Relaxed structures from a DFT study of Sb on Si's site at the perfect screw dislocation in Si (Fd-3m)

They can include metastable forms and reference structures, such as a clean host or a free molecule. Learned potentials proposed many of the starting structures, and made any amorphous part.

The defect in the dipole's cell (SbSi575, charge +1), relaxed in r2SCAN:
576
Lattice="20.3435 -18.8596 1.9249 19.8426 18.8596 -1.9245 0 0 15.3992" pbc="T T T"
Si 28.891 9.82 -0.959
Si 13.285 8.964 -0.688
Si 26.656 9.083 -0.736
Si 13.278 6.609 -0.624
Si 15.503 9.773 -0.551
Si 24.411 13.011 -0.575
Si 17.76 5.879 -0.459
Si 24.431 5.951 -0.54
Si 19.971 9.043 -0.492
Si 22.193 9.849 -0.534
Si 15.505 12.13 -0.519
Si 22.188 12.207 -0.483
Si 19.978 6.687 -0.45
Si 17.722 12.934 -0.443
Si 17.787 3.525 -0.32
Si 17.703 15.289 -0.313
Si 19.913 16.106 -0.292
Si 13.568 -0.453 0.05
Si 15.731 0.365 -0.027
Si 39.066 0.387 0.007
Si 19.853 18.457 -0.046
Si 5.596 0.441 0.08
Si 28.801 0.554 0.216
Si 24.642 -3.51 0.396
Si 13.503 -2.811 0.36
Si 5.486 2.785 0.358
Si 34.532 3.474 0.384
Si 26.862 -2.702 0.548
Si 32.313 2.653 0.499
Si 11.318 -3.701 0.644
Si 7.718 3.507 0.608
Si 11.307 -6.019 0.717
Si 7.71 5.881 0.704
Si 29.151 -6.685 0.836
Si 30.019 6.679 0.84
Si 30.023 9.037 0.918
Si 9.055 -6.682 1.042
Si 9.927 9.011 0.973
Si 9.925 6.648 1.052
Si 31.361 -5.907 1.185
Si 27.759 3.702 1.224
Si 27.765 6.02 1.163
Si 12.162 9.757 1.193
Si 25.545 9.853 1.239
Si 31.357 -3.532 1.276
Si 14.408 5.845 1.347
Si 25.545 12.217 1.301
Si 6.763 -2.664 1.378
Si 12.202 2.677 1.35
Si 16.629 6.647 1.44
Si 23.319 6.714 1.405
Si 16.625 9.003 1.391
Si 23.317 9.071 1.374
Si 18.845 9.808 1.433
Si 14.381 12.911 1.394
Si 4.545 -3.486 1.5
Si 33.587 -2.805 1.529
Si 25.555 2.859 1.506
Si 14.422 3.487 1.493
Si 21.1 5.909 1.482
Si 18.838 12.163 1.476
Si 21.056 12.97 1.465
Si 10.284 -0.55 1.603
Si 18.91 2.738 1.639
Si 21.119 3.553 1.614
Si 21.029 15.324 1.605
Si 25.416 0.512 1.682
Si 33.485 -0.46 1.799
Si 23.301 -0.388 1.911
Si 2.199 0.416 1.906
Si 12.403 0.354 1.884
Si 18.982 0.388 1.905
Si 35.707 0.36 1.905
Si 16.776 -0.431 1.956
Si 6.676 -0.339 2.027
Si 19.159 -16.122 2.178
Si 21.37 -15.307 2.201
Si 21.273 -3.542 2.213
Si 16.829 -2.784 2.187
Si 21.347 -12.952 2.332
Si 19.086 -6.701 2.339
Si 14.617 -3.588 2.291
Si 23.489 -2.731 2.254
Si 35.658 2.703 2.261
Si 4.361 3.573 2.284
Si 16.884 -12.219 2.371
Si 23.566 -12.152 2.408
Si 16.875 -9.861 2.422
Si 23.564 -9.794 2.441
Si 19.097 -9.058 2.381
Si 14.631 -5.943 2.42
Si 21.305 -5.897 2.35
Si 14.66 -13.022 2.459
Si 25.789 -6.635 2.517
Si 10.154 -2.773 2.511
Si 31.175 3.502 2.546
Si 12.415 -9.087 2.62
Si 25.784 -8.991 2.58
Si 12.416 -6.739 2.629
Si 28.058 -3.527 2.58
Si 28.034 -5.892 2.703
Si 28.992 0.628 2.697
Si 8.813 2.867 2.655
Si 31.16 5.864 2.69
Si 8.71 0.561 2.932
Si 28.893 9.831 2.898
Si 7.934 -5.865 3.034
Si 11.059 5.847 3.045
Si 32.511 -6.752 3.109
Si 28.921 2.913 3.07
Si 26.662 9.078 3.143
Si 7.946 -3.497 3.154
Si 30.257 -2.782 3.226
Si 11.06 3.481 3.184
Si 13.282 6.634 3.232
Si 26.661 6.719 3.153
Si 13.278 8.996 3.168
Si 24.437 5.941 3.329
Si 15.503 9.781 3.3
Si 22.189 9.842 3.313
Si 15.498 12.137 3.331
Si 24.408 13.001 3.264
Si 34.715 -3.593 3.447
Si 17.754 5.871 3.388
Si 19.973 6.68 3.397
Si 19.969 9.037 3.355
Si 22.186 12.199 3.363
Si 17.717 12.941 3.408
Si 3.395 -2.718 3.482
Si 15.561 2.698 3.475
Si 17.776 3.515 3.526
Si 24.443 3.585 3.456
Si 17.695 15.297 3.54
Si 36.927 -2.785 3.551
Si 22.234 2.775 3.562
Si 19.906 16.109 3.563
Sb 26.787 -0.34 3.722
Si 3.242 -0.378 3.821
Si 36.878 -0.432 3.781
Si 15.602 0.357 3.83
Si 22.28 0.427 3.832
Si 39.084 0.385 3.833
Si 19.833 18.458 3.829
Si 13.377 -0.46 3.931
Si 20.093 -0.403 3.859
Si 5.407 0.436 3.899
Si 32.529 0.357 3.852
Si 22.495 -16.094 4.1
Si 18.032 -15.346 4.137
Si 17.948 -3.57 4.127
Si 20.159 -2.754 4.108
Si 30.419 -0.561 4.125
Si 13.489 -2.803 4.209
Si 5.473 2.794 4.21
Si 34.523 3.489 4.248
Si 18.006 -12.99 4.275
Si 24.687 -12.934 4.336
Si 20.226 -12.184 4.267
Si 20.216 -9.828 4.309
Si 15.754 -6.725 4.332
Si 22.425 -6.673 4.302
Si 17.972 -5.924 4.258
Si 24.601 -3.521 4.256
Si 13.547 -12.234 4.431
Si 15.759 -9.081 4.364
Si 22.438 -9.029 4.352
Si 24.65 -5.881 4.403
Si 26.864 -2.868 4.421
Si 32.301 2.681 4.384
Si 26.91 -12.154 4.508
Si 13.541 -9.883 4.499
Si 26.91 -9.8 4.522
Si 11.257 -3.526 4.458
Si 7.657 3.683 4.495
Si 11.265 -5.9 4.554
Si 7.67 6.002 4.571
Si 29.153 -6.697 4.701
Si 30.021 6.654 4.685
Si 29.141 -9.054 4.77
Si 9.931 9.02 4.827
Si 30.019 9.018 4.762
Si 9.05 -6.665 4.901
Si 9.922 6.662 4.897
Si 31.403 -6.028 5.021
Si 27.803 5.887 5.03
Si 31.42 -3.709 5.095
Si 27.815 3.508 5.133
Si 12.159 9.773 5.071
Si 25.53 9.875 5.086
Si 6.773 -2.696 5.198
Si 12.213 2.648 5.228
Si 14.408 5.832 5.195
Si 16.626 9.001 5.239
Si 23.311 9.073 5.223
Si 25.531 12.229 5.153
Si 4.551 -3.502 5.337
Si 14.431 3.47 5.347
Si 21.093 5.912 5.332
Si 16.629 6.642 5.29
Si 23.309 6.717 5.257
Si 18.847 9.807 5.281
Si 18.843 12.164 5.321
Si 14.384 12.912 5.254
Si 21.062 12.974 5.312
Si 33.604 -2.813 5.378
Si 25.569 2.823 5.396
Si 21.04 15.33 5.45
Si 8.69 0.531 5.452
Si 18.901 2.739 5.485
Si 21.11 3.557 5.465
Si 33.676 -0.455 5.693
Si 6.572 -0.372 5.732
Si 18.962 0.387 5.732
Si 16.774 -0.435 5.758
Si 23.406 -0.385 5.78
Si 2.197 0.414 5.805
Si 35.839 0.362 5.768
Si 25.585 0.502 5.829
Si 12.3 0.323 5.877
Si 19.166 -16.125 6.023
Si 21.377 -15.316 6.047
Si 16.822 -2.785 6.028
Si 14.612 -3.595 6.135
Si 21.278 -3.536 6.069
Si 23.495 -2.726 6.132
Si 35.678 2.702 6.104
Si 4.358 3.571 6.14
Si 21.352 -12.961 6.18
Si 16.884 -12.212 6.225
Si 19.098 -9.053 6.234
Si 19.088 -6.697 6.194
Si 21.308 -5.893 6.206
Si 14.662 -13.014 6.322
Si 23.571 -12.16 6.259
Si 16.876 -9.855 6.276
Si 23.562 -9.805 6.292
Si 14.63 -5.949 6.261
Si 12.407 -9.089 6.443
Si 25.79 -9.029 6.426
Si 12.407 -6.731 6.431
Si 25.781 -6.669 6.369
Si 8.821 2.753 6.362
Si 31.127 3.483 6.43
Si 28.031 -3.553 6.47
Si 10.163 -2.883 6.504
Si 28.014 -5.912 6.567
Si 31.136 5.853 6.551
Si 30.362 -0.58 6.657
Si 28.89 9.817 6.742
Si 10.266 -0.578 6.781
Si 7.917 -5.861 6.893
Si 30.273 -2.889 6.937
Si 11.042 5.843 6.888
Si 32.507 -6.732 7.009
Si 7.916 -3.496 7.033
Si 11.029 3.476 7.006
Si 26.651 6.728 6.956
Si 13.285 8.964 7.012
Si 26.656 9.078 6.964
Si 28.92 2.759 7.077
Si 13.278 6.609 7.075
Si 15.503 9.772 7.149
Si 24.411 13.011 7.124
Si 17.76 5.878 7.24
Si 24.432 5.946 7.173
Si 19.971 9.043 7.208
Si 22.192 9.849 7.165
Si 15.505 12.13 7.181
Si 22.188 12.207 7.215
Si 34.713 -3.594 7.304
Si 3.415 -2.719 7.324
Si 15.577 2.706 7.334
Si 24.435 3.594 7.314
Si 19.977 6.687 7.251
Si 17.723 12.934 7.256
Si 36.922 -2.783 7.412
Si 22.228 2.772 7.406
Si 17.787 3.525 7.381
Si 17.703 15.289 7.387
Si 19.913 16.106 7.408
Si 32.399 0.324 7.557
Si 13.568 -0.453 7.749
Si 3.372 -0.376 7.678
Si 20.059 -0.405 7.694
Si 36.88 -0.434 7.682
Si 15.732 0.365 7.672
Si 22.258 0.419 7.659
Si 39.067 0.387 7.708
Si 19.854 18.457 7.654
Si 26.674 -0.381 7.762
Si 5.597 0.44 7.78
Si 22.489 -16.093 7.961
Si 18.044 -15.338 7.982
Si 17.936 -3.567 7.975
Si 20.147 -2.755 7.956
Si 28.792 0.537 7.987
Si 18.014 -12.985 8.123
Si 20.232 -12.181 8.113
Si 17.962 -5.923 8.108
Si 24.637 -3.515 8.111
Si 13.503 -2.812 8.059
Si 5.486 2.784 8.058
Si 34.529 3.471 8.085
Si 24.689 -12.933 8.196
Si 20.221 -9.826 8.157
Si 15.751 -9.082 8.215
Si 22.442 -9.025 8.201
Si 15.743 -6.726 8.184
Si 22.432 -6.669 8.153
Si 32.31 2.649 8.206
Si 13.526 -12.229 8.285
Si 13.523 -9.865 8.348
Si 24.655 -5.873 8.25
Si 11.318 -3.701 8.343
Si 26.857 -2.712 8.265
Si 7.718 3.506 8.308
Si 26.904 -12.135 8.407
Si 26.908 -9.786 8.402
Si 11.306 -6.02 8.417
Si 7.711 5.88 8.405
Si 30.015 6.673 8.542
Si 29.146 -9.051 8.626
Si 29.152 -6.691 8.557
Si 30.021 9.032 8.618
Si 9.054 -6.684 8.742
Si 9.928 9.008 8.678
Si 9.926 6.646 8.754
Si 31.363 -5.908 8.887
Si 27.749 3.69 8.94
Si 27.763 6.009 8.867
Si 12.162 9.757 8.893
Si 25.545 9.853 8.937
Si 31.362 -3.533 8.984
Si 12.202 2.677 9.05
Si 14.408 5.845 9.047
Si 25.545 12.217 8.999
Si 6.763 -2.664 9.077
Si 16.629 6.647 9.14
Si 23.316 6.719 9.109
Si 16.625 9.003 9.09
Si 23.315 9.075 9.074
Si 18.845 9.809 9.132
Si 14.382 12.911 9.094
Si 4.544 -3.486 9.199
Si 33.59 -2.804 9.231
Si 25.564 2.802 9.232
Si 14.422 3.487 9.193
Si 21.099 5.909 9.183
Si 18.838 12.164 9.175
Si 21.055 12.971 9.164
Si 10.284 -0.55 9.301
Si 18.909 2.738 9.34
Si 21.119 3.553 9.319
Si 21.029 15.324 9.304
Si 33.481 -0.459 9.503
Si 23.328 -0.385 9.626
Si 2.2 0.417 9.606
Si 12.403 0.353 9.582
Si 18.976 0.388 9.613
Si 25.489 0.444 9.568
Si 35.705 0.361 9.606
Si 16.772 -0.432 9.658
Si 6.676 -0.34 9.727
Si 19.159 -16.121 9.878
Si 21.37 -15.306 9.901
Si 21.272 -3.543 9.914
Si 16.828 -2.784 9.888
Si 21.348 -12.952 10.032
Si 19.085 -6.702 10.04
Si 14.616 -3.589 9.991
Si 23.482 -2.726 9.966
Si 35.659 2.704 9.96
Si 4.362 3.574 9.984
Si 16.882 -12.22 10.071
Si 23.566 -12.15 10.108
Si 16.873 -9.862 10.123
Si 23.564 -9.793 10.142
Si 19.095 -9.059 10.081
Si 14.63 -5.944 10.12
Si 21.303 -5.897 10.052
Si 14.658 -13.025 10.161
Si 25.789 -6.634 10.221
Si 10.154 -2.773 10.21
Si 31.157 3.485 10.249
Si 12.414 -9.089 10.321
Si 25.784 -8.989 10.281
Si 12.415 -6.741 10.329
Si 28.044 -3.504 10.301
Si 28.027 -5.872 10.411
Si 8.813 2.866 10.355
Si 31.153 5.85 10.39
Si 28.808 0.563 10.51
Si 8.71 0.561 10.631
Si 28.893 9.832 10.597
Si 7.934 -5.865 10.734
Si 11.06 5.845 10.745
Si 32.512 -6.752 10.811
Si 28.909 2.87 10.775
Si 26.662 9.08 10.841
Si 7.946 -3.497 10.853
Si 30.254 -2.777 10.925
Si 11.061 3.48 10.884
Si 13.283 6.634 10.932
Si 26.659 6.724 10.851
Si 13.278 8.996 10.868
Si 24.436 5.941 11.027
Si 15.504 9.781 11
Si 22.188 9.847 11.011
Si 15.499 12.137 11.031
Si 24.408 13.001 10.963
Si 34.716 -3.593 11.149
Si 17.753 5.872 11.088
Si 19.971 6.682 11.097
Si 19.968 9.038 11.055
Si 22.185 12.202 11.062
Si 17.717 12.942 11.108
Si 3.395 -2.717 11.181
Si 15.559 2.699 11.175
Si 17.774 3.516 11.226
Si 24.448 3.587 11.153
Si 17.695 15.297 11.24
Si 36.927 -2.785 11.251
Si 22.24 2.771 11.263
Si 19.906 16.109 11.263
Si 26.776 -0.343 11.416
Si 3.243 -0.378 11.52
Si 36.878 -0.432 11.48
Si 15.598 0.357 11.531
Si 22.284 0.421 11.536
Si 32.509 0.359 11.548
Si 39.084 0.385 11.532
Si 19.834 18.458 11.528
Si 13.375 -0.46 11.631
Si 20.095 -0.403 11.562
Si 5.407 0.436 11.598
Si 22.495 -16.094 11.799
Si 18.033 -15.344 11.836
Si 17.947 -3.57 11.828
Si 20.158 -2.754 11.808
Si 30.393 -0.552 11.82
Si 24.635 -3.491 11.949
Si 13.488 -2.803 11.909
Si 5.473 2.794 11.909
Si 34.524 3.49 11.946
Si 18.007 -12.988 11.975
Si 24.688 -12.933 12.035
Si 20.228 -12.181 11.966
Si 20.219 -9.824 12.008
Si 15.753 -6.727 12.032
Si 22.436 -6.661 12.001
Si 17.971 -5.925 11.958
Si 13.541 -12.241 12.131
Si 15.757 -9.083 12.063
Si 22.442 -9.02 12.052
Si 24.659 -5.854 12.099
Si 26.854 -2.668 12.072
Si 32.304 2.683 12.08
Si 26.91 -12.153 12.208
Si 13.538 -9.887 12.199
Si 26.911 -9.799 12.222
Si 11.257 -3.525 12.157
Si 7.657 3.683 12.195
Si 11.265 -5.9 12.253
Si 7.67 6.002 12.27
Si 29.149 -6.69 12.399
Si 30.021 6.658 12.381
Si 29.14 -9.048 12.47
Si 9.932 9.019 12.523
Si 30.02 9.021 12.461
Si 9.05 -6.665 12.6
Si 9.923 6.662 12.596
Si 31.401 -6.025 12.72
Si 27.803 5.898 12.726
Si 31.416 -3.707 12.793
Si 27.807 3.526 12.812
Si 12.159 9.774 12.77
Si 25.529 9.878 12.785
Si 6.773 -2.695 12.898
Si 12.212 2.647 12.928
Si 14.407 5.832 12.895
Si 23.306 6.724 12.949
Si 16.626 9.001 12.939
Si 23.309 9.078 12.921
Si 25.53 12.231 12.853
Si 4.551 -3.502 13.037
Si 14.431 3.47 13.047
Si 21.092 5.913 13.03
Si 16.629 6.643 12.99
Si 18.847 9.808 12.981
Si 18.843 12.165 13.021
Si 14.384 12.912 12.953
Si 21.062 12.974 13.012
Si 33.6 -2.812 13.078
Si 25.579 2.797 13.074
Si 21.04 15.33 13.15
Si 8.69 0.531 13.152
Si 18.9 2.739 13.183
Si 21.11 3.558 13.16
Si 25.687 0.45 13.345
Si 33.671 -0.453 13.383
Si 6.572 -0.372 13.432
Si 18.957 0.388 13.428
Si 16.77 -0.435 13.457
Si 23.462 -0.373 13.461
Si 2.197 0.415 13.504
Si 35.835 0.362 13.464
Si 12.299 0.323 13.578
Si 19.167 -16.125 13.722
Si 21.378 -15.315 13.746
Si 16.822 -2.784 13.727
Si 14.612 -3.594 13.835
Si 21.286 -3.531 13.766
Si 23.502 -2.715 13.816
Si 35.679 2.702 13.801
Si 4.358 3.572 13.84
Si 21.354 -12.959 13.88
Si 16.885 -12.211 13.924
Si 19.099 -9.051 13.933
Si 19.091 -6.695 13.893
Si 21.311 -5.888 13.903
Si 14.663 -13.013 14.02
Si 23.573 -12.157 13.958
Si 16.877 -9.854 13.975
Si 23.565 -9.801 13.99
Si 14.63 -5.948 13.96
Si 12.408 -9.087 14.142
Si 25.792 -9.02 14.123
Si 12.407 -6.73 14.13
Si 25.786 -6.658 14.06
Si 28.012 -3.506 14.114
Si 8.821 2.753 14.061
Si 31.135 3.492 14.122
Si 10.163 -2.882 14.204
Si 31.139 5.86 14.247
Si 28.01 -5.874 14.251
Si 30.38 -0.585 14.329
Si 10.265 -0.577 14.482
Si 7.917 -5.86 14.592
Si 30.259 -2.887 14.632
Si 11.042 5.843 14.587
Si 32.506 -6.731 14.706
Si 7.916 -3.495 14.732
Si 28.922 2.783 14.749
Si 11.029 3.476 14.705
Si 26.651 6.736 14.651
Si 34.711 -3.594 15.002
Si 3.415 -2.719 15.023
Si 15.578 2.707 15.033
Si 24.432 3.602 14.974
Si 36.921 -2.783 15.112
Si 22.229 2.774 15.1
Si 32.402 0.326 15.254
Si 22.268 0.419 15.323
Si 3.372 -0.376 15.378
Si 20.065 -0.404 15.381
Si 26.685 -0.379 15.373
Si 36.878 -0.434 15.378
Si 22.489 -16.092 15.66
Si 18.045 -15.338 15.681
Si 17.939 -3.565 15.674
Si 20.151 -2.753 15.651
Si 18.015 -12.984 15.821
Si 20.233 -12.18 15.812
Si 17.964 -5.921 15.806
Si 24.689 -12.932 15.894
Si 20.222 -9.824 15.856
Si 15.752 -9.08 15.914
Si 22.444 -9.022 15.899
Si 15.745 -6.724 15.883
Si 22.436 -6.666 15.85
Si 24.66 -5.869 15.945
Si 13.529 -12.225 15.984
Si 13.524 -9.862 16.046
Si 26.904 -12.133 16.106
Si 26.908 -9.783 16.098
Si 29.146 -9.047 16.318
